Relaxed surfaces of LiK2Ti4Si8O24 (P-1)

Miller indices refer to the conventional cell with roughly a = 10.5 Å, b = 5.3 Å, c = 10.2 Å, alpha = 84.9°, beta = 100.3°, gamma = 120.0°. A slab's termination, or an adsorbate's site, needn't be the most stable one. Unless it was free, the lattice is the bulk crystal's, which may come from another functional.

A (001) slab (8 K, 4 Li, 96 O, 32 Si and 16 Ti atoms), relaxed in r2SCAN:
156
Lattice="10.4416 0 0 5.1993 9.0427 0 0 0 35.3481" pbc="T T F"
K 6.512 6.805 8.448
K 11.733 6.805 8.448
O 1.314 2.251 9.325
O 6.535 2.251 9.325
O 5.221 4.538 9.312
O 10.442 4.538 9.312
O 3.902 6.786 9.326
O 9.123 6.786 9.326
O 7.816 9.016 9.344
O 13.037 9.016 9.344
O 7.782 4.562 9.382
O 13.003 4.562 9.382
O 5.234 9.018 9.4
O 10.455 9.018 9.4
Si 1.338 0.774 9.988
Si 6.559 0.774 9.988
Si 6.494 3.735 9.966
Si 11.715 3.735 9.966
Si 3.908 5.261 9.955
Si 9.129 5.261 9.955
Si 9.126 8.303 10.002
Si 14.347 8.303 10.002
O 6.383 7.055 11.392
O 11.604 7.055 11.392
O 3.997 5.293 11.539
O 9.217 5.293 11.539
O 1.409 0.803 11.592
O 6.629 0.803 11.592
O 6.442 3.681 11.568
O 11.663 3.681 11.568
O 9.069 8.255 11.595
O 14.29 8.255 11.595
O 3.882 2.319 11.682
O 9.103 2.319 11.682
Li 4.798 0.779 12.704
Li 10.018 0.779 12.704
Ti 2.351 2.459 12.698
Ti 7.572 2.459 12.698
Ti 4.584 3.798 12.743
Ti 9.805 3.798 12.743
Ti 4.991 6.792 12.656
Ti 10.212 6.792 12.656
Ti 7.215 8.149 12.688
Ti 12.436 8.149 12.688
O 5.707 8.271 13.739
O 10.928 8.271 13.739
O 2.967 0.756 13.8
O 8.188 0.756 13.8
O 5.728 2.352 13.815
O 10.949 2.352 13.815
O 8.348 6.912 13.815
O 13.569 6.912 13.815
O 5.57 5.29 13.867
O 10.791 5.29 13.867
O 3.191 3.531 13.988
O 8.412 3.531 13.988
Si 3.036 0.804 15.397
Si 8.257 0.804 15.397
Si 5.668 2.32 15.411
Si 10.889 2.32 15.411
Si 8.293 6.849 15.413
Si 13.514 6.849 15.413
Si 5.66 5.32 15.454
Si 10.881 5.32 15.454
O 4.36 1.545 16.005
O 9.581 1.545 16.005
O 6.989 6.073 16.02
O 12.21 6.073 16.02
O 1.74 1.553 16.061
O 6.961 1.553 16.061
O 5.665 3.815 16.089
O 10.886 3.815 16.089
O 4.367 6.103 16.084
O 9.588 6.103 16.084
O 8.253 8.349 16.062
O 13.474 8.349 16.062
K 3.052 3.788 17.636
K 8.273 3.788 17.636
K 5.648 8.391 17.712
K 10.869 8.391 17.712
O 1.761 1.583 19.287
O 4.362 1.591 19.343
O 6.982 1.583 19.287
O 9.583 1.591 19.343
O 5.668 3.829 19.286
O 10.889 3.829 19.286
O 4.334 6.075 19.264
O 6.933 6.106 19.328
O 9.555 6.075 19.264
O 12.154 6.106 19.328
O 8.257 8.364 19.259
O 13.478 8.364 19.259
Si 3.054 0.816 19.938
Si 8.275 0.816 19.938
Si 5.629 5.33 19.935
Si 10.85 5.33 19.935
Si 8.262 6.858 19.895
Si 13.483 6.858 19.895
Si 5.686 2.332 19.951
Si 10.907 2.332 19.951
O 5.51 8.647 21.36
O 10.73 8.647 21.36
O 2.994 0.784 21.533
O 8.214 0.784 21.533
O 5.755 2.38 21.548
O 10.976 2.38 21.548
O 5.573 5.267 21.533
O 10.794 5.267 21.533
O 8.351 6.889 21.481
O 13.572 6.889 21.481
O 2.994 3.908 21.609
O 8.214 3.908 21.609
Li 3.925 2.357 22.644
Li 9.145 2.357 22.644
Ti 9.337 8.38 22.605
Ti 14.558 8.38 22.605
Ti 1.15 0.677 22.65
Ti 6.371 0.677 22.65
Ti 6.706 4.03 22.66
Ti 11.927 4.03 22.66
Ti 3.71 5.387 22.692
Ti 8.931 5.387 22.692
O 4.84 0.817 23.666
O 10.061 0.817 23.666
O 2.093 2.333 23.757
O 7.314 2.333 23.757
O 4.852 3.923 23.753
O 10.073 3.923 23.753
O 4.704 6.886 23.809
O 9.925 6.886 23.809
O 7.479 8.498 23.78
O 12.7 8.498 23.78
O 7.539 5.123 23.956
O 12.759 5.123 23.956
Si 4.795 3.876 25.346
Si 10.016 3.876 25.346
Si 2.164 2.362 25.36
Si 7.384 2.362 25.36
Si 4.793 6.917 25.393
Si 10.014 6.917 25.393
Si 7.428 8.444 25.382
Si 12.648 8.444 25.382
O 3.467 3.16 25.948
O 8.688 3.16 25.948
O 2.187 0.885 26.023
O 7.408 0.885 26.023
O 6.105 3.163 26.004
O 11.326 3.163 26.004
O 4.798 5.392 26.022
O 10.019 5.392 26.022
O 6.139 7.616 25.966
O 8.701 7.64 26.036
O 11.36 7.616 25.966
O 13.921 7.64 26.036
K 7.409 5.374 26.9
K 12.63 5.374 26.9
